Relaxed surfaces of YNaSi4 (I-4m2)

Miller indices refer to the conventional cell with roughly a = 4.1 Å, c = 14.2 Å. A slab's termination, or an adsorbate's site, needn't be the most stable one. Unless it was free, the lattice is the bulk crystal's, which may come from another functional.

A (001) slab (4 Na, 16 Si and 4 Y atoms), relaxed in r2SCAN with the first 8 atoms held:
24
Lattice="4.1768 0 0 0 8.3537 0 0 0 27.6079" pbc="T T F"
Si 0 0 12.145
Si 0 4.177 12.145
Si 2.088 0 13.226
Si 2.088 4.177 13.226
Na 0 2.088 14.382
Na 0 6.265 14.382
Si 2.088 0 15.539
Si 2.088 4.177 15.539
Na 2.088 0 7.671
Na 2.088 4.177 7.677
Si 0 2.085 8.62
Si 0 6.269 8.62
Si 0 0 9.853
Si 0 4.177 9.851
Y 2.088 2.093 10.988
Y 2.088 6.26 10.988
Si 2.088 2.092 16.733
Si 2.088 6.262 16.733
Y 0 4.177 17.558
Y 0 0 17.872
Si 2.088 2.187 19.084
Si 2.088 6.167 19.084
Si 0 2.921 20.238
Si 0 5.433 20.238
